Relaxed surfaces of Ti3ZnO (Cmcm)

Miller indices refer to the conventional cell with roughly a = 3.1 Å, b = 10.5 Å, c = 8.3 Å. A slab's termination, or an adsorbate's site, needn't be the most stable one. Unless it was free, the lattice is the bulk crystal's, which may come from another functional.

A (130) slab with N added as an adsorbate (NO8Ti24Zn8), relaxed in RPBE with the first 21 atoms held:
41
Lattice="7.0709 0 0 0 8.4765 0 0 0 22.8673" pbc="T T F"
Zn 1.926 6.357 6.123
O 4.981 0.05 6.523
O 4.981 4.188 6.523
Ti 6.981 4.539 6.574
Ti 4.628 6.357 6.58
Ti 6.981 8.176 6.574
Ti 2.994 0.352 7.039
Zn 0.936 2.119 6.953
Ti 2.994 3.887 7.039
Ti 5.267 2.119 7.096
Zn 7.01 6.357 8.472
Ti 4.998 4.54 8.716
Ti 2.693 6.357 8.741
Ti 4.998 8.175 8.716
O 2.934 0.024 9.075
O 2.934 4.214 9.075
Ti 0.87 0.367 9.189
Ti 0.87 3.872 9.189
Ti 3.295 2.119 9.285
Zn 5.937 2.119 9.657
Zn 4.975 6.357 10.71
Ti 0.575 6.357 11.093
Ti 2.975 4.591 11.163
Ti 2.975 8.124 11.163
O 0.912 4.247 11.302
O 0.912 8.467 11.302
Ti 5.929 0.297 11.64
Ti 1.187 2.119 11.585
Ti 5.929 3.941 11.64
Zn 3.93 2.119 11.851
Ti 5.652 6.357 13.235
Ti 0.862 4.564 13.34
Ti 0.862 8.151 13.34
Zn 2.878 6.357 13.385
O 5.947 4.351 13.82
O 5.947 8.363 13.82
Ti 3.957 0.3 13.891
Ti 6.068 2.119 13.869
Ti 3.957 3.938 13.891
Zn 1.811 2.119 14.266
N 4.095 2.119 14.547

A (130) slab with N added as an adsorbate (NO8Ti24Zn8), relaxed in RPBE with the first 21 atoms held:
41
Lattice="7.0709 0 0 0 8.4765 0 0 0 22.8673" pbc="T T F"
Zn 1.926 6.357 6.123
O 4.981 0.05 6.523
O 4.981 4.188 6.523
Ti 6.981 4.539 6.574
Ti 4.628 6.357 6.58
Ti 6.981 8.176 6.574
Ti 2.994 0.352 7.039
Zn 0.936 2.119 6.953
Ti 2.994 3.887 7.039
Ti 5.267 2.119 7.096
Zn 7.01 6.357 8.472
Ti 4.998 4.54 8.716
Ti 2.693 6.357 8.741
Ti 4.998 8.175 8.716
O 2.934 0.024 9.075
O 2.934 4.214 9.075
Ti 0.87 0.367 9.189
Ti 0.87 3.872 9.189
Ti 3.295 2.119 9.285
Zn 5.937 2.119 9.657
Zn 4.975 6.357 10.71
Ti 2.988 4.578 11.144
Ti 2.988 8.137 11.144
Ti 0.612 6.357 11.228
O 0.898 4.244 11.293
O 0.898 8.471 11.293
Ti 5.873 0.31 11.617
Ti 1.131 2.119 11.609
Ti 5.873 3.928 11.617
Zn 3.868 2.119 11.878
Ti 0.87 4.451 13.341
Ti 5.691 6.357 13.34
Ti 0.87 8.263 13.341
N 0.589 6.357 13.441
Zn 2.93 6.357 13.365
O 5.854 0.041 13.816
Ti 3.865 0.348 13.79
Ti 6.249 2.119 13.8
Ti 3.865 3.89 13.79
O 5.854 4.197 13.816
Zn 1.897 2.119 14.379
